Relaxed structures from a DFT study of these cases:
- an O vacancy with added N near the interface of amorphous Al2O3 on amorphous SiO2
- an O vacancy near the interface of amorphous Al2O3 on amorphous SiO2

They can include metastable forms and reference structures, such as a clean host or a free molecule. Learned potentials proposed many of the starting structures, and made any amorphous part.

A periodic cell (Al52NO147Si35, charge +3, net moment 2 μB), relaxed in HSE06:
235
Lattice="11 0 0 0 11 0 0 0 24.3453" pbc="T T T"
Al 5.4 1.064 0.017
Al 2.47 2.849 0.061
Si 6.996 7.465 0.235
O 3.789 9.012 0.194
O 0.907 2.051 0.294
O 3.051 6.116 0.336
O 4.111 2.19 0.412
Si 8.779 5.23 0.374
Al 5.897 4.847 0.586
O 2.168 10.764 0.802
Al 10.475 2.914 0.857
Al 0.472 0.488 1.093
Al 9.821 7.825 1.102
O 7.566 4.419 1.15
O 5.98 6.571 1.195
O 8.04 8.334 1.188
O 9.724 1.42 1.406
O 1.727 8.226 1.536
Al 3.683 10.24 1.529
O 9.477 6.103 1.596
O 5.122 0.261 1.669
O 2.597 3.505 1.746
Al 2.357 6.574 1.822
Al 4.164 2.87 2.105
O 5.375 4.104 2.097
O 10.867 3.609 2.445
O 10.449 8.571 2.528
Al 8.52 1.196 2.639
O 7.461 10.798 2.749
O 0.471 0.007 2.831
O 1.209 5.61 2.792
Al 7.425 9.055 2.786
Al 7.076 4.097 2.933
Al 10.343 5.248 2.87
Al 5.387 6.822 2.897
Al 1.176 9.353 2.854
O 7.075 2.251 2.99
O 5.829 8.47 3.03
Al 1.547 3.756 3.103
O 3.035 9.948 3.14
Al 5.926 0.849 3.177
O 3.631 6.596 3.175
O 4.372 1.964 3.631
O 8.673 4.394 3.703
O 6.302 5.634 3.942
O 1.575 2.124 3.974
O 8.391 8.297 4.048
O 9.326 1.183 4.19
Al 10.201 7.989 4.226
Al 0.142 1.116 4.277
O 10.178 6.248 4.287
O 2.766 4.132 4.434
O 0.943 8.591 4.452
Al 3.837 10.391 4.6
Al 3.054 5.816 4.682
O 5.547 10.877 4.682
Al 3.085 2.379 4.947
Al 9.118 5.15 5.231
O 3.603 8.876 5.54
O 2.955 0.573 5.614
O 0.154 10.802 5.624
O 10.747 2.475 5.701
Al 6.149 5.926 5.71
Al 7.917 8.14 5.734
Al 9.017 1.894 5.769
Al 1.923 8.323 5.832
O 4.341 5.825 5.884
O 1.894 6.582 5.904
O 8.066 6.302 6.113
O 8.021 9.905 6.084
Al 6.643 10.984 6.083
O 7.096 1.669 6.228
O 6.168 7.707 6.16
O 9.83 8.215 6.183
O 8.646 3.627 6.33
Al 1.583 0.063 6.573
O 10.459 5.334 6.585
Al 9.748 10.084 6.621
Al 4.819 8.626 6.741
O 3.432 2.976 6.824
O 6.006 4.494 6.875
Al 10.614 3.605 6.993
Al 7.119 3.198 7.103
O 9.327 0.788 7.159
Al 4.202 4.608 7.274
O 1.762 9.415 7.288
O 5.744 10.088 7.289
Al 1.369 5.761 7.401
Al 9.599 6.66 7.449
O 1.204 4.025 7.635
O 1.242 1.202 7.855
Al 2.2 2.699 8.159
O 3.028 5.744 8.203
Al 10.513 1.026 8.437
O 0.256 6.883 8.398
O 4.057 8.762 8.395
O 10.398 10.033 8.403
O 10.069 2.818 8.533
O 8.662 7.898 8.477
O 8.754 5.484 8.706
O 7.269 3.207 8.896
Al 2.481 9.338 8.915
Al 5.56 9.562 8.959
O 4.416 4.012 9.125
Al 8.937 3.849 9.364
Al 7.619 6.723 9.368
Al 9.78 8.802 9.43
O 6.283 8.119 9.62
O 5.336 0.109 9.775
Al 5.983 3.972 9.851
Al 3.35 5.244 9.944
O 1.984 2.642 9.959
O 2.558 10.787 9.96
O 6.332 5.636 10.114
Al 0.718 6.804 10.095
O 1.991 8.078 10.125
O 10.826 0.769 10.274
O 1.554 5.31 10.303
O 8.176 1.314 10.601
Al 6.452 1.118 10.761
N 8.893 9.934 10.809
Al 1.649 1.147 10.857
O 4.092 6.653 10.918
O 10.374 7.748 10.87
O 9.543 4.006 10.968
O 7.695 9.792 10.996
Al 5.936 7.149 11.142
O 7.97 7.065 11.06
Al 4.061 10.767 11.147
Si 9.49 0.645 11.184
O 6.036 2.818 11.251
Al 1.519 3.844 11.406
Si 3.033 7.806 11.436
O 3.906 9.109 11.588
O 3.31 4.126 11.718
O 5.642 0.247 12.067
O 3.023 0.819 12.144
Si 9.17 7.325 12.066
O 0.848 2.252 12.175
Si 9.205 4.438 12.48
O 2.02 7.261 12.547
O 9.809 0.822 12.717
O 7.599 4.338 12.698
O 0.943 4.815 12.749
O 6.102 7.877 12.699
O 9.624 5.972 12.759
Si 6.46 3.247 12.857
O 8.685 8.397 13.154
Si 3.633 4.08 13.339
Si 10.698 2.068 13.369
O 9.797 3.37 13.506
O 5.231 4.003 13.516
Si 6.057 0.416 13.644
O 6.867 1.846 13.57
Si 1.626 5.998 13.58
Si 3.191 1.11 13.792
Si 7.127 8.508 13.769
O 3.028 2.704 13.96
O 6.904 10.129 14.028
O 3.056 5.384 14.089
O 4.633 0.623 14.347
O 2.102 0.203 14.516
O 0.662 6.609 14.681
O 0.095 1.677 14.843
O 7.014 7.73 15.147
Si 1.011 0.616 15.662
O 0.167 10.365 16.131
Si 0.006 6.544 16.172
O 9.814 5.448 16.291
O 10.391 7.99 16.532
Si 6.874 7.823 16.77
O 1.762 1.329 16.854
O 1.205 6.179 17.149
O 7.182 9.404 17.08
O 5.41 7.33 17.212
Si 10.707 9.359 17.324
O 7.801 6.676 17.407
O 8.164 1.166 17.541
Si 8.84 5.466 17.614
O 1.708 3.7 17.817
O 8.178 3.969 17.783
O 3.236 8.35 17.93
Si 7.954 10.557 17.965
O 9.441 9.964 18.092
Si 1.891 2.165 18.223
Si 1.902 5.24 18.248
O 3.454 5.689 18.205
Si 4.238 7.118 18.286
Si 8.085 2.51 18.527
O 0.812 9.162 18.454
O 3.36 1.932 18.846
O 9.745 5.977 18.852
Si 2.288 9.022 19.05
O 0.833 1.567 19.314
O 7.099 10.627 19.324
O 6.709 2.251 19.362
O 2.84 10.458 19.472
O 9.248 2.53 19.668
O 1.145 5.398 19.674
O 4.724 7.214 19.839
Si 3.435 0.833 20.04
Si 6.472 0.853 20.171
Si 10.659 5.817 20.18
O 2.324 8.022 20.315
O 4.931 0.642 20.488
Si 0.901 1.391 20.944
Si 9.626 3.186 21.112
O 9.838 4.755 21.055
Si 3.667 7.491 21.055
O 10.79 7.057 21.176
O 2.495 1.349 21.278
O 0.271 0.069 21.623
O 7.168 0.777 21.599
O 0.052 2.588 21.591
O 4.27 8.709 21.925
O 3.383 6.228 21.992
O 8.461 2.923 22.2
O 9.781 9.114 22.28
Si 10.878 7.914 22.52
Si 7.895 1.533 22.793
O 1.372 8.457 22.836
Si 10.283 10.542 22.791
O 9.153 0.6 23.179
O 2.504 4.032 23.195
Si 3.463 5.315 23.324
Si 4.848 9.257 23.287
O 5.059 10.82 23.27
O 5.014 4.832 23.511
O 6.219 8.442 23.628
O 7.865 6.286 23.853
O 10.398 7.27 23.935
O 6.94 1.77 24.07
O 9.824 4.165 24.219
Al 1.856 9.163 24.315
O 10.989 10.225 24.268

A periodic cell (Al52O148Si35), relaxed in r2SCAN:
235
Lattice="11 0 0 0 11 0 0 0 24.3453" pbc="T T T"
Al 1.856 9.198 0.007
Al 5.378 1.074 0.066
Al 2.463 2.875 0.074
O 3.796 9.013 0.237
O 0.898 2.075 0.265
Si 6.981 7.499 0.251
O 4.118 2.246 0.415
Si 8.751 5.248 0.383
O 3.006 6.151 0.361
Al 5.859 4.881 0.598
Al 10.465 2.938 0.848
O 2.209 10.813 0.794
Al 0.492 0.514 1.087
O 7.53 4.431 1.131
O 5.953 6.601 1.189
Al 9.796 7.825 1.176
O 8.022 8.363 1.203
O 9.699 1.432 1.333
O 9.431 6.106 1.618
O 1.701 8.271 1.567
Al 3.682 10.235 1.594
O 5.096 0.289 1.69
O 2.567 3.54 1.741
Al 2.309 6.603 1.864
Al 4.135 2.919 2.136
O 5.338 4.154 2.099
O 10.838 3.599 2.443
Al 8.502 1.226 2.591
O 10.413 8.611 2.574
O 7.439 10.836 2.708
O 0.461 0.039 2.805
O 1.142 5.618 2.762
Al 7.382 9.097 2.82
Al 10.279 5.235 2.914
Al 5.346 6.858 2.914
O 5.76 8.525 2.95
Al 1.145 9.379 2.918
O 7.062 2.296 2.956
Al 7.05 4.149 2.961
Al 1.522 3.775 3.122
Al 5.904 0.9 3.204
O 3.589 6.617 3.194
O 3.006 9.967 3.183
O 4.389 2.027 3.644
O 8.66 4.437 3.702
O 1.623 2.118 3.927
O 6.275 5.669 3.922
O 9.331 1.225 4.117
O 8.324 8.332 4.074
Al 0.15 1.186 4.275
O 10.148 6.288 4.285
Al 10.153 8.027 4.296
O 2.741 4.163 4.42
O 0.925 8.587 4.483
O 5.531 10.89 4.644
Al 3.053 5.835 4.744
Al 3.83 10.363 4.665
Al 3.092 2.399 4.986
Al 9.094 5.215 5.285
O 10.729 2.66 5.529
O 2.944 0.576 5.624
Al 8.989 2.035 5.648
O 3.556 8.842 5.56
O 0.17 10.865 5.575
Al 6.162 5.962 5.738
Al 7.881 8.181 5.806
O 4.36 5.799 5.885
O 1.893 6.582 5.947
Al 1.873 8.324 5.897
Al 6.585 0.039 6.111
O 7.981 6.343 6.057
O 6.107 7.757 6.143
O 7.977 9.973 6.083
O 7.03 1.738 6.155
O 9.808 8.286 6.164
O 8.601 3.691 6.276
Al 1.569 0.064 6.607
O 10.391 5.4 6.602
Al 9.703 10.235 6.567
O 3.458 2.978 6.795
Al 4.755 8.625 6.819
Al 10.644 3.673 6.949
O 6.038 4.512 6.895
O 9.346 0.988 7.007
Al 7.146 3.21 7.139
O 5.593 10.137 7.196
Al 4.262 4.592 7.323
O 1.704 9.421 7.327
O 1.259 4.057 7.547
Al 1.482 5.791 7.51
Al 9.707 6.766 7.595
O 1.187 1.269 7.789
Al 2.203 2.706 8.149
O 3.132 5.749 8.227
O 10.153 10.209 8.312
O 0.348 6.871 8.411
O 4.059 8.76 8.443
Al 10.441 1.088 8.451
O 10.101 2.908 8.48
O 8.617 7.957 8.462
O 8.804 5.542 8.734
O 7.376 3.201 8.908
Al 2.474 9.296 8.973
Al 5.744 9.656 8.952
O 4.456 3.964 9.118
Al 8.852 9.511 9.299
O 7.35 10.446 9.257
Al 9.021 3.914 9.407
Al 7.636 6.743 9.411
O 6.237 8.02 9.608
O 5.072 0.168 9.678
O 1.967 2.661 9.915
Al 6.023 3.844 9.889
Al 3.396 5.203 9.993
O 2.448 10.757 9.952
O 6.376 5.532 10.154
Al 0.665 6.819 10.163
O 2.004 8.03 10.182
O 10.85 0.868 10.254
O 1.589 5.319 10.259
Al 6.686 0.696 10.47
Al 1.606 1.145 10.801
O 8.318 1.248 10.914
O 9.812 4.112 10.948
O 9.364 9.801 10.932
O 4.12 6.614 10.953
O 5.983 2.515 11.099
O 7.991 7.067 11.103
Al 4.059 10.753 11.061
Al 5.964 7.082 11.151
Si 9.606 0.341 11.264
O 10.538 7.338 11.312
Al 1.436 3.871 11.357
Si 3.068 7.786 11.466
O 3.885 9.119 11.616
O 3.274 4.087 11.683
O 5.825 10.953 11.905
O 3.059 0.822 12.076
O 0.924 2.279 12.183
Si 9.194 7.191 12.174
O 7.623 4.029 12.333
Si 9.213 4.325 12.445
Si 6.468 2.982 12.627
O 0.912 4.852 12.736
O 2.18 7.25 12.682
O 6.076 7.769 12.747
O 10.114 0.597 12.781
O 9.317 5.809 13.027
Si 10.767 1.98 13.333
O 5.309 3.872 13.319
Si 3.701 3.98 13.268
O 8.684 8.27 13.272
O 9.753 3.203 13.449
Si 6.119 0.23 13.476
O 6.863 1.688 13.517
Si 1.702 5.95 13.575
Si 3.253 1.029 13.703
Si 7.136 8.397 13.783
O 3.137 2.617 13.969
O 3.105 5.246 14.085
O 6.926 10.004 14.092
O 4.674 0.432 14.169
O 2.16 0.165 14.503
O 0.772 6.523 14.751
O 0.212 1.757 14.86
O 6.964 7.639 15.199
Si 1.071 0.625 15.612
O 0.185 10.387 16.093
Si 0.047 6.523 16.181
O 9.861 5.421 16.361
O 10.408 7.978 16.497
Si 6.874 7.783 16.791
O 1.812 1.261 16.879
O 7.154 9.373 17.127
O 1.186 6.224 17.274
O 5.433 7.267 17.305
Si 10.717 9.366 17.253
O 7.837 6.678 17.476
O 8.158 1.159 17.56
Si 8.877 5.47 17.663
O 1.71 3.689 17.796
O 8.208 3.969 17.86
O 3.238 8.324 17.945
O 9.45 9.958 18.044
Si 7.957 10.537 17.957
Si 1.906 2.151 18.203
Si 1.896 5.215 18.292
O 3.452 5.662 18.286
Si 4.234 7.096 18.338
O 0.804 9.171 18.415
Si 8.094 2.491 18.554
O 3.369 1.948 18.87
O 9.77 5.982 18.921
Si 2.265 9.02 19.026
O 0.841 1.586 19.318
O 6.71 2.239 19.392
O 2.823 10.459 19.45
O 7.158 10.616 19.36
O 9.248 2.468 19.716
O 1.155 5.299 19.743
O 4.688 7.238 19.902
Si 3.438 0.819 20.033
Si 6.481 0.829 20.186
Si 10.678 5.767 20.239
O 2.271 8.046 20.319
O 4.934 0.581 20.458
Si 0.91 1.382 20.942
O 9.81 4.716 21.09
Si 3.607 7.533 21.092
Si 9.623 3.144 21.153
O 2.505 1.326 21.287
O 10.846 6.975 21.271
O 0.267 0.045 21.581
O 7.121 0.77 21.64
O 0.062 2.565 21.626
O 3.314 6.266 22.018
O 4.212 8.756 21.956
O 8.46 2.884 22.244
O 9.823 9.075 22.279
Si 10.921 7.886 22.58
Si 7.885 1.494 22.833
Si 10.306 10.517 22.776
O 1.414 8.446 22.871
O 9.142 0.538 23.152
O 2.478 4.058 23.2
Si 4.826 9.284 23.32
O 5.033 10.85 23.285
Si 3.421 5.354 23.353
O 4.982 4.886 23.51
O 6.212 8.467 23.613
O 7.864 6.329 23.855
O 10.427 7.298 24.009
O 6.949 1.732 24.118
O 9.809 4.198 24.208
O 0.04 10.247 24.242
